Relaxed structures from a DFT study of these cases:
- dicarbonyl(cyclopentadienyl)cobalt adsorbed on a full inhibitor layer of butanethiol (bound by BuSH → C4H9S* + ½ H2; 5.7 per nm²) on bare Ru(0001)
- the reaction [C4H9S]* + CoCp(CO)2 → C5H5* + [C4H9S]Co(CO)2 (CoCp(CO)2 = dicarbonyl(cyclopentadienyl)cobalt) at a full inhibitor layer of butanethiol (bound by BuSH → C4H9S* + ½ H2; 5.7 per nm²) on bare Ru(0001)
- the reaction CoCp(CO)2 → Co(C5H5)(CO)* + CO* (CoCp(CO)2 = dicarbonyl(cyclopentadienyl)cobalt) at a full inhibitor layer of butanethiol (bound by BuSH → C4H9S* + ½ H2; 5.7 per nm²) on bare Ru(0001)
- the reaction CoCp(CO)2 → C7H4CoO2* + H* (by C-H scission; CoCp(CO)2 = dicarbonyl(cyclopentadienyl)cobalt) at a full inhibitor layer of butanethiol (bound by BuSH → C4H9S* + ½ H2; 5.7 per nm²) on bare Ru(0001)
- dicarbonyl(cyclopentadienyl)cobalt adsorbed on a full inhibitor layer of butanethiol (bound by BuSH → C4H9S* + ½ H2; 5.7 per nm²), less one molecule per cell, on bare Ru(0001)
- the reaction CoCp(CO)2 → C7H4CoO2* + H* (by C-H scission; CoCp(CO)2 = dicarbonyl(cyclopentadienyl)cobalt) at a full inhibitor layer of butanethiol (bound by BuSH → C4H9S* + ½ H2; 5.7 per nm²), less one molecule per cell, on bare Ru(0001)
- the reaction [C4H9S]* + CoCp(CO)2 → [C4H9S]Co(C5H5)(CO)* + CO (CoCp(CO)2 = dicarbonyl(cyclopentadienyl)cobalt) at a full inhibitor layer of butanethiol (bound by BuSH → C4H9S* + ½ H2; 5.7 per nm²), less one molecule per cell, on bare Ru(0001)
- the reaction CoCp(CO)2 → Co(C5H5)(CO)* + CO* (CoCp(CO)2 = dicarbonyl(cyclopentadienyl)cobalt) at a full inhibitor layer of butanethiol (bound by BuSH → C4H9S* + ½ H2; 5.7 per nm²), less one molecule per cell, on bare Ru(0001)

They can include metastable forms and reference structures, such as a clean host or a free molecule. Learned potentials proposed many of the starting structures, and made any amorphous part.

A slab (C43CoH86O2Ru100S9, net moment 2.2 μB), relaxed in r2SCAN+rVV10 with the first 50 atoms held:
241
Lattice="13.485 0 0 -6.7425 11.6784 0 0 0 32.5" pbc="T T F"
Ru 0 1.557 6
Ru 2.697 1.557 6
Ru 5.394 1.557 6
Ru 8.091 1.557 6
Ru 10.788 1.557 6
Ru -1.349 3.893 6
Ru 1.348 3.893 6
Ru 4.045 3.893 6
Ru 6.742 3.893 6
Ru 9.439 3.893 6
Ru -2.697 6.229 6
Ru 0 6.229 6
Ru 2.697 6.229 6
Ru 5.394 6.229 6
Ru 8.091 6.229 6
Ru -4.046 8.564 6
Ru -1.349 8.564 6
Ru 1.348 8.564 6
Ru 4.045 8.564 6
Ru 6.742 8.564 6
Ru -5.394 10.9 6
Ru -2.697 10.9 6
Ru 0 10.9 6
Ru 2.697 10.9 6
Ru 5.394 10.9 6
Ru 1.348 0.779 8.126
Ru 4.045 0.779 8.126
Ru 6.742 0.779 8.126
Ru 9.439 0.779 8.126
Ru 12.136 0.779 8.126
Ru 0 3.114 8.126
Ru 2.697 3.114 8.126
Ru 5.394 3.114 8.126
Ru 8.091 3.114 8.126
Ru 10.788 3.114 8.126
Ru -1.349 5.45 8.126
Ru 1.348 5.45 8.126
Ru 4.045 5.45 8.126
Ru 6.742 5.45 8.126
Ru 9.439 5.45 8.126
Ru -2.697 7.786 8.126
Ru 0 7.786 8.126
Ru 2.697 7.786 8.126
Ru 5.394 7.786 8.126
Ru 8.091 7.786 8.126
Ru -4.046 10.121 8.126
Ru -1.349 10.121 8.126
Ru 1.348 10.121 8.126
Ru 4.045 10.121 8.126
Ru 6.742 10.121 8.126
Ru -0.009 1.548 10.238
Ru 5.383 1.547 10.24
Ru 2.699 1.557 10.235
Ru 8.087 1.553 10.244
Ru 10.785 1.561 10.225
Ru -1.352 3.886 10.222
Ru 4.041 3.9 10.238
Ru 6.73 3.889 10.233
Ru 9.446 3.891 10.243
Ru 0.007 6.224 10.236
Ru 5.394 6.241 10.238
Ru 8.101 6.217 10.238
Ru -2.712 6.256 10.246
Ru 6.738 8.55 10.236
Ru -4.035 8.58 10.236
Ru -1.347 8.562 10.246
Ru 4.047 8.556 10.247
Ru -5.374 10.888 10.241
Ru -2.684 10.864 10.239
Ru -0.011 10.888 10.24
Ru 2.7 10.892 10.234
Ru 5.386 10.908 10.237
Ru 1.355 3.909 10.252
Ru 2.683 6.22 10.256
Ru 1.346 8.554 10.279
Ru 3.974 0.745 12.322
Ru 1.341 0.776 12.296
Ru 6.739 0.793 12.29
Ru 9.457 0.791 12.292
Ru 12.169 0.767 12.327
Ru 2.748 3.04 12.306
Ru 0 3.116 12.292
Ru 5.414 3.126 12.314
Ru 8.096 3.104 12.293
Ru 10.761 3.116 12.313
Ru -1.353 5.407 12.26
Ru 6.725 5.441 12.291
Ru 9.466 5.417 12.313
Ru 4.036 5.478 12.314
Ru 0.102 7.72 12.346
Ru 5.456 7.789 12.334
Ru 8.06 7.766 12.323
Ru -4.038 10.135 12.309
Ru 1.362 10.148 12.317
Ru 4.029 10.104 12.307
Ru 6.743 10.144 12.285
Ru 2.712 7.828 12.353
Ru -2.735 7.762 12.494
Ru -1.349 10.125 12.49
Ru 1.407 5.437 12.625
C -1.265 8.435 13.678
S -0.24 4.578 14.027
C -3.628 6.872 14.014
S 6.774 3.946 14.078
S 0.043 11.077 14.075
S -6.689 11.618 14.107
S 10.311 1.799 14.184
S 3.595 2.016 14.263
S 2.971 5.181 14.34
S 6.864 8.148 14.314
S 3.654 8.906 14.255
Co -4.33 8.626 14.416
O 9.713 5.868 14.682
O -0.729 8.104 14.73
H -2.558 9.717 15.221
H 2.418 10.655 15.253
H 1.51 1.38 15.362
H 8.257 2.21 15.412
H 5.829 6.291 15.424
H 1.936 3.098 15.473
H 4.852 11.631 15.455
C 12.59 0.353 15.648
H 12.526 1.441 15.611
C 2.307 2.081 15.6
H 5.545 2.698 15.635
H 5.051 4.373 15.632
H 1.937 6.983 15.6
H 1.646 9.095 15.576
C 2.594 9.634 15.582
C 9.249 1.87 15.711
H -1.455 3.593 15.705
C 5.922 3.718 15.705
H 7.587 6.343 15.718
C 6.671 6.935 15.676
C -0.587 4.249 15.781
C 2.789 6.324 15.773
H 3.698 6.925 15.828
C -0.166 10.876 15.908
H 4.682 0.162 16.037
H 9.179 0.816 15.994
C -3.268 9.377 15.973
H -0.459 9.828 15.995
H -4.66 11.095 15.983
H 0.251 3.663 16.161
H -1.88 5.832 16.35
H 0.831 10.998 16.316
H -0.185 6.268 16.451
C -4.266 10.246 16.517
C 5.603 0.105 16.614
C -0.896 5.457 16.637
H 6.017 1.116 16.667
H 9.69 3.745 16.688
H 5.527 8.364 16.746
H 10.948 2.532 16.831
C 9.867 2.675 16.848
H 4.272 10.092 16.805
H 1.708 4.863 16.888
H -2.219 7.636 16.875
C 6.434 7.781 16.913
C 3.31 9.589 16.922
C 2.902 1.88 16.98
H 7.546 3.224 16.978
C 6.724 3.927 16.969
H 3.435 4.729 17.045
H 7.164 4.92 17.013
C 2.617 5.452 17.005
C -2.975 8.394 16.974
H 7.255 8.494 17.004
H 6.366 10.468 17.03
C 6.396 11.556 16.969
H 0.696 0.161 17.085
H 3.173 0.835 17.112
H 3.824 2.456 17.055
H 3.543 8.554 17.174
C -4.568 9.802 17.798
H 2.126 11.175 17.779
H 11.268 0.297 17.914
H 12.421 1.599 18.034
H 1.005 1.82 18.019
H 0.818 8.914 17.978
H -1.196 10.168 18.042
C -1.418 11.237 18.031
C 12.322 0.508 18.093
C 1.987 2.278 18.137
H 5.431 2.67 18.122
H 1.817 3.352 18.123
H 4.961 4.339 18.119
C -0.877 5.044 18.106
H 5.552 6.232 18.12
C -3.775 8.656 18.075
C 2.558 10.223 18.098
H 8.283 2.185 18.244
C 9.372 2.232 18.229
C 5.83 3.683 18.187
H -1.471 4.134 18.216
C 6.314 7.011 18.217
H -2.489 11.284 18.229
C 2.545 6.257 18.294
H 1.616 6.828 18.277
H 3.355 6.991 18.297
H 9.7 1.209 18.41
H 0.144 4.766 18.383
H 7.264 6.506 18.416
H -5.303 10.223 18.469
C 1.479 9.356 18.729
H -2.451 6.32 18.857
H 3.288 10.48 18.874
H 7.133 0.367 18.957
H -0.852 7.046 18.954
H -3.799 8.094 19
C -1.401 6.106 19.058
C 6.068 0.247 19.168
H 9.631 4.162 19.201
H 5.051 8.468 19.215
H 1.929 8.547 19.302
H 5.661 1.236 19.374
C 9.861 3.108 19.373
C 5.972 7.906 19.399
H 0.863 9.934 19.414
C 12.708 0.041 19.487
H 2.722 0.795 19.541
C 2.577 1.877 19.483
H 10.941 3.019 19.504
H 3.551 2.348 19.639
C 6.482 3.866 19.552
H 7.01 4.817 19.63
H 3.549 4.877 19.645
C 2.629 5.464 19.593
H 6.771 8.626 19.582
H 5.814 10.645 19.596
H 0.273 0.251 19.702
H 1.793 4.775 19.719
H 7.194 3.071 19.769
H -1.316 5.779 20.097
H -0.768 11.35 20.092
H 12.105 0.542 20.248
H 1.93 2.177 20.31
H 9.397 2.814 20.317
H 5.725 3.842 20.34
H 5.828 7.324 20.312
H 2.624 6.143 20.449

A slab (C36H81Ru100S9), relaxed in r2SCAN+rVV10 with the first 50 atoms held:
226
Lattice="13.485 0 0 -6.7425 11.6784 0 0 0 27.5" pbc="T T F"
Ru 0 1.557 6
Ru 2.697 1.557 6
Ru 5.394 1.557 6
Ru 8.091 1.557 6
Ru 10.788 1.557 6
Ru -1.349 3.893 6
Ru 1.348 3.893 6
Ru 4.045 3.893 6
Ru 6.742 3.893 6
Ru 9.439 3.893 6
Ru -2.697 6.229 6
Ru 0 6.229 6
Ru 2.697 6.229 6
Ru 5.394 6.229 6
Ru 8.091 6.229 6
Ru -4.046 8.564 6
Ru -1.349 8.564 6
Ru 1.348 8.564 6
Ru 4.045 8.564 6
Ru 6.742 8.564 6
Ru -5.394 10.9 6
Ru -2.697 10.9 6
Ru 0 10.9 6
Ru 2.697 10.9 6
Ru 5.394 10.9 6
Ru 1.348 0.779 8.126
Ru 4.045 0.779 8.126
Ru 6.742 0.779 8.126
Ru 9.439 0.779 8.126
Ru 12.136 0.779 8.126
Ru 0 3.114 8.126
Ru 2.697 3.114 8.126
Ru 5.394 3.114 8.126
Ru 8.091 3.114 8.126
Ru 10.788 3.114 8.126
Ru -1.349 5.45 8.126
Ru 1.348 5.45 8.126
Ru 4.045 5.45 8.126
Ru 6.742 5.45 8.126
Ru 9.439 5.45 8.126
Ru -2.697 7.786 8.126
Ru 0 7.786 8.126
Ru 2.697 7.786 8.126
Ru 5.394 7.786 8.126
Ru 8.091 7.786 8.126
Ru -4.046 10.121 8.126
Ru -1.349 10.121 8.126
Ru 1.348 10.121 8.126
Ru 4.045 10.121 8.126
Ru 6.742 10.121 8.126
Ru 8.096 1.55 10.219
Ru 0.011 1.559 10.229
Ru 2.689 1.558 10.239
Ru 5.396 1.551 10.244
Ru 10.786 1.552 10.237
Ru 1.357 3.885 10.245
Ru 6.732 3.897 10.247
Ru 9.448 3.895 10.25
Ru -2.692 6.23 10.242
Ru -0.005 6.224 10.235
Ru -1.352 8.551 10.242
Ru 1.355 8.555 10.241
Ru 4.051 8.563 10.229
Ru -5.384 10.907 10.233
Ru 0.007 10.907 10.238
Ru 2.707 10.906 10.247
Ru -1.352 3.891 10.256
Ru 4.045 3.893 10.257
Ru 2.695 6.231 10.26
Ru 5.396 6.242 10.251
Ru 8.095 6.239 10.251
Ru -4.042 8.586 10.277
Ru 6.759 8.566 10.264
Ru -2.72 10.891 10.275
Ru 5.401 10.896 10.253
Ru 1.347 0.806 12.283
Ru 4.062 0.777 12.309
Ru 6.77 0.778 12.298
Ru 9.433 0.781 12.312
Ru 12.115 0.79 12.307
Ru 0.014 3.136 12.316
Ru 2.698 3.135 12.342
Ru 5.404 3.096 12.312
Ru 10.788 3.122 12.311
Ru 8.092 3.154 12.269
Ru -1.341 5.44 12.317
Ru 4.046 5.422 12.313
Ru 9.46 5.438 12.319
Ru 1.346 5.477 12.299
Ru 6.754 5.452 12.322
Ru -2.731 7.778 12.326
Ru 0.029 7.82 12.306
Ru 2.703 7.77 12.32
Ru 5.438 7.771 12.342
Ru 8.07 7.784 12.296
Ru -1.323 10.096 12.293
Ru 1.361 10.121 12.303
Ru 4.055 10.116 12.313
Ru 6.736 10.124 12.326
Ru -4.018 10.097 12.599
S 4.041 8.54 14.032
S 5.434 1.287 14.092
S 10.749 1.357 14.119
S -0.174 4.593 14.136
S 8.045 4.647 14.1
S 0.085 9.335 14.094
S -5.611 11.128 14.082
S 3.699 4.16 14.256
S -3.151 8.791 14.361
H 2.033 5.609 15.276
H 8.876 7.098 15.337
H 0.019 1.054 15.425
H 7.168 2.809 15.354
H -1.709 3.283 15.389
H 1.774 1.26 15.483
H -2.483 5.656 15.535
H 8.168 8.722 15.474
H -1.709 11.09 15.512
H 4.694 11.23 15.531
H 2.927 11.382 15.454
C 10.6 0.252 15.613
C 0.967 0.531 15.586
C 7.816 3.643 15.636
H 0.924 7.647 15.556
H -0.84 7.787 15.608
C -4.393 8.144 15.57
C 5.474 0.393 15.705
C -1.045 4.096 15.691
C 2.907 5.07 15.65
C 0.094 8.349 15.658
C 3.669 8.477 15.842
H 6.536 0.264 15.933
H 8.814 3.255 15.854
H 3.673 5.788 15.952
H 2.974 7.646 15.959
H 3.13 9.401 16.058
C -1.829 5.236 16.309
H -0.271 3.699 16.354
H 5.479 7.46 16.422
H 1.916 3.346 16.47
H 6.196 4.716 16.527
H 3.69 1.218 16.576
H -1.142 6.032 16.615
H 5.514 9.193 16.683
C 4.759 1.153 16.804
H 5.126 2.185 16.829
C 2.555 4.165 16.818
C 7.234 4.457 16.773
C 4.869 8.309 16.752
H 1.011 9.903 16.836
C 10.6 0.999 16.929
H 7.776 5.404 16.864
C -3.75 8.314 16.941
C 0.18 9.19 16.914
H 6.964 10.707 16.931
C -5.732 11.467 16.901
H 11.479 1.649 16.995
H 9.725 1.656 16.981
H -2.875 7.659 17.013
H -3.356 9.336 17.024
H -0.731 9.784 17.011
H -4.779 10.934 16.994
H 3.468 3.703 17.21
H 10.218 3.93 17.218
C -2.657 4.787 17.513
H 0.879 5.285 17.573
H 10.126 5.584 17.777
C 1.861 4.953 17.927
H -0.091 1.3 17.964
H 1.642 1.513 17.991
H 6.829 2.722 17.988
H 8.333 7.063 17.988
H 7.963 8.769 18.05
H 2.967 11.06 18.024
C 10.581 0.041 18.116
C 0.855 0.757 18.068
C 7.286 3.711 18.104
H 2.432 5.868 18.108
H 1.291 7.765 18.078
C 8.788 8.052 18.1
H 4.719 11.069 18.066
C 4.971 0.496 18.167
H 3.885 7.13 18.244
H -0.447 7.597 18.218
C 4.387 8.101 18.189
C 0.361 8.336 18.165
H -2.232 11.179 18.164
H 6.044 0.327 18.318
H 8.333 3.53 18.375
H 3.62 8.848 18.422
H -1.155 3.586 18.532
C -1.829 4.421 18.737
H 5.556 4.711 18.954
H 1.115 3.301 19.131
H -1.214 5.265 19.062
H 6.244 7.402 19.053
H 3.346 1.473 19.228
C 1.721 4.201 19.243
C 6.593 4.48 19.221
C 5.481 8.156 19.241
H 5.976 9.13 19.244
C 4.421 1.314 19.327
C 0.917 0.084 19.43
H 4.894 2.297 19.368
H 7.1 5.429 19.412
C 0.379 9.165 19.442
H 1.173 9.917 19.411
C 10.542 0.758 19.458
H 9.658 1.398 19.534
H -3.217 7.394 19.542
C -4.004 8.148 19.452
H -4.899 11.193 19.545
H 11.421 1.394 19.589
H 2.699 3.896 19.623
H 11.02 4.128 19.576
H -3.534 9.128 19.581
H -0.568 9.694 19.579
H 6.826 11.069 19.565
H 1.245 4.824 20.004
H 0.872 0.815 20.241
H 6.583 3.919 20.158
H 5.077 7.984 20.241
H 10.516 0.05 20.289
H 4.596 0.818 20.284
H 8.78 8.003 20.277
H 0.545 8.541 20.322

A slab (C43CoH86O2Ru100S9), relaxed in r2SCAN+rVV10 with the first 50 atoms held:
241
Lattice="13.485 0 0 -6.7425 11.6784 0 0 0 32.5" pbc="T T F"
Ru 0 1.557 6
Ru 2.697 1.557 6
Ru 5.394 1.557 6
Ru 8.091 1.557 6
Ru 10.788 1.557 6
Ru -1.349 3.893 6
Ru 1.348 3.893 6
Ru 4.045 3.893 6
Ru 6.742 3.893 6
Ru 9.439 3.893 6
Ru -2.697 6.229 6
Ru 0 6.229 6
Ru 2.697 6.229 6
Ru 5.394 6.229 6
Ru 8.091 6.229 6
Ru -4.046 8.564 6
Ru -1.349 8.564 6
Ru 1.348 8.564 6
Ru 4.045 8.564 6
Ru 6.742 8.564 6
Ru -5.394 10.9 6
Ru -2.697 10.9 6
Ru 0 10.9 6
Ru 2.697 10.9 6
Ru 5.394 10.9 6
Ru 1.348 0.779 8.126
Ru 4.045 0.779 8.126
Ru 6.742 0.779 8.126
Ru 9.439 0.779 8.126
Ru 12.136 0.779 8.126
Ru 0 3.114 8.126
Ru 2.697 3.114 8.126
Ru 5.394 3.114 8.126
Ru 8.091 3.114 8.126
Ru 10.788 3.114 8.126
Ru -1.349 5.45 8.126
Ru 1.348 5.45 8.126
Ru 4.045 5.45 8.126
Ru 6.742 5.45 8.126
Ru 9.439 5.45 8.126
Ru -2.697 7.786 8.126
Ru 0 7.786 8.126
Ru 2.697 7.786 8.126
Ru 5.394 7.786 8.126
Ru 8.091 7.786 8.126
Ru -4.046 10.121 8.126
Ru -1.349 10.121 8.126
Ru 1.348 10.121 8.126
Ru 4.045 10.121 8.126
Ru 6.742 10.121 8.126
Ru 0.012 1.565 10.205
Ru 2.687 1.562 10.222
Ru 5.397 1.554 10.244
Ru 10.786 1.557 10.225
Ru -1.356 3.891 10.247
Ru 1.356 3.892 10.235
Ru 4.045 3.894 10.239
Ru -2.72 6.23 10.246
Ru -0.007 6.223 10.22
Ru 2.693 6.237 10.241
Ru 5.403 6.241 10.237
Ru -4.045 8.577 10.243
Ru -1.348 8.555 10.236
Ru 1.354 8.55 10.239
Ru 4.047 8.566 10.232
Ru 0.005 10.911 10.244
Ru 5.404 10.891 10.23
Ru 8.101 1.557 10.259
Ru 6.749 3.869 10.257
Ru 9.425 3.888 10.282
Ru 8.088 6.24 10.253
Ru 6.776 8.565 10.306
Ru -5.375 10.892 10.255
Ru -2.728 10.881 10.269
Ru 2.696 10.909 10.256
Ru 12.147 0.793 12.247
Ru 1.336 0.832 12.276
Ru 4.052 0.782 12.28
Ru 6.694 0.761 12.343
Ru 0.031 3.14 12.302
Ru 2.699 3.134 12.316
Ru 5.395 3.12 12.296
Ru 10.791 3.129 12.313
Ru -1.364 5.44 12.317
Ru 4.033 5.432 12.287
Ru 9.464 5.427 12.301
Ru 1.345 5.479 12.291
Ru 6.736 5.454 12.288
Ru -2.636 7.734 12.305
Ru 0.002 7.815 12.291
Ru 2.713 7.789 12.316
Ru 5.383 7.791 12.313
Ru -1.331 10.102 12.29
Ru 1.342 10.095 12.301
Ru 4.049 10.136 12.296
Ru 6.73 10.159 12.328
Ru 9.501 0.762 12.359
Ru 8.108 3.169 12.47
Ru 8.046 7.756 12.573
Ru -4.038 10.203 12.564
H 8.083 1.466 13.262
S 10.975 1.435 14.079
S -0.076 4.666 14.058
S -3.78 8.489 14.051
S 3.965 8.653 14.059
S 0 9.276 14.097
S -5.496 11.224 14.131
S 5.289 1.136 14.164
S 3.711 4.139 14.19
S 7.338 6.339 14.291
C 8.169 3.491 14.566
H 10.287 4.032 15.046
H 6.018 3.271 15.156
H 5.371 7.325 15.296
H 5.631 11.635 15.337
H 2.51 1.111 15.423
C 7.02 3.536 15.44
C 9.27 3.938 15.389
H 1.924 5.268 15.37
H 0.771 1.39 15.544
H 0.809 7.555 15.531
H -0.946 7.683 15.534
H -2.425 11.109 15.541
C 11.479 0.513 15.621
C 1.551 0.629 15.623
H -1.283 3.354 15.575
C 2.951 5.001 15.625
H 5.555 5.596 15.594
C 6.065 6.559 15.624
O 1.689 11.265 15.564
C 5.148 0.124 15.7
H 3.526 5.92 15.721
C -0.024 8.25 15.651
H 2.425 9.331 15.695
H 3.92 11.486 15.726
C 8.424 0.716 15.812
C -0.543 4.128 15.762
H 8.866 7.26 15.818
C -4.295 8.301 15.813
C 3.286 8.679 15.786
H -0.673 11.232 15.759
H 8.307 8.94 15.891
H -1.898 5.734 16.025
H 2.933 7.663 15.965
H 0.352 3.669 16.192
Co 8.373 2.298 16.41
C -1.099 5.256 16.605
C 7.391 4.01 16.712
C 8.803 4.271 16.681
H -0.321 6.005 16.744
H 4.6 10.116 16.71
H 2.465 3.269 16.81
C 4.971 1.031 16.906
C 11.649 1.357 16.869
H 3.998 1.523 16.862
H -0.863 1.847 16.869
H 5.724 1.821 16.857
H 10.883 2.137 16.867
C 3.054 4.189 16.898
H -2.476 7.835 16.854
C -3.317 8.526 16.945
H 5.088 8.474 16.932
C 4.219 9.119 16.896
H -2.902 9.536 16.928
C -5.243 11.555 16.937
C 6.65 6.813 17.006
C 0.031 9.014 16.963
H 0.874 9.704 16.968
H -6.149 10.934 16.968
H -4.394 10.869 16.995
H 4.092 3.868 17.051
H 7.607 6.302 17.084
H 6.874 7.874 17.14
H -0.862 9.627 17.064
H 9.382 4.652 17.506
H 6.749 4.122 17.569
H -2.268 3.94 17.847
H 1.52 5.248 17.934
H 5.345 5.36 17.919
C 8.396 1.711 18.014
C -1.656 4.834 17.972
H 10.523 0.047 18.125
C 11.493 0.55 18.15
H 2.431 1.404 18.125
H 0.689 1.504 18.089
C 2.575 5.015 18.083
H 3.096 5.976 18.069
H 0.994 7.432 18.064
C 5.146 0.309 18.238
C 1.523 0.799 18.153
C 5.769 6.337 18.16
H -0.744 7.454 18.228
C 0.135 8.101 18.183
C 3.492 9.064 18.24
H 2.697 9.814 18.241
H 5.504 11.438 18.183
H -2.336 5.625 18.312
H 4.911 6.995 18.282
H 9.05 7.251 18.261
H 2.982 8.099 18.308
C -4.045 8.272 18.271
H -4.923 8.926 18.322
H -2.332 11.178 18.326
H -0.612 11.512 18.251
H 0.079 3.804 18.783
O 8.348 1.284 19.09
C -0.633 4.58 19.067
H 5.735 2.072 19.343
H -0.066 5.482 19.305
H 5.391 8.876 19.3
C 5.029 1.242 19.434
C 11.587 1.396 19.411
H 10.851 2.202 19.395
C 2.786 4.351 19.434
H 7.351 5.53 19.411
C 1.46 0.046 19.475
H 4.027 1.664 19.52
H -0.91 1.844 19.52
H 2.268 3.39 19.493
C 6.533 6.254 19.476
C -3.206 8.462 19.524
C 0.254 8.868 19.495
C 4.378 9.246 19.477
H 1.143 9.499 19.516
H -6.178 11.1 19.534
H 3.848 4.162 19.612
H -2.377 7.754 19.566
H -2.783 9.466 19.579
H -0.606 9.518 19.649
H -4.414 11.074 19.597
H 6.973 7.218 19.742
H 4.461 10.289 19.772
H -1.128 4.248 19.982
H 2.415 4.977 20.248
H 1.44 0.733 20.324
H 11.394 0.8 20.305
H 5.881 5.949 20.298
H 0.309 8.184 20.346
H 3.975 8.698 20.33
H 5.255 0.723 20.368
H -3.814 8.311 20.418
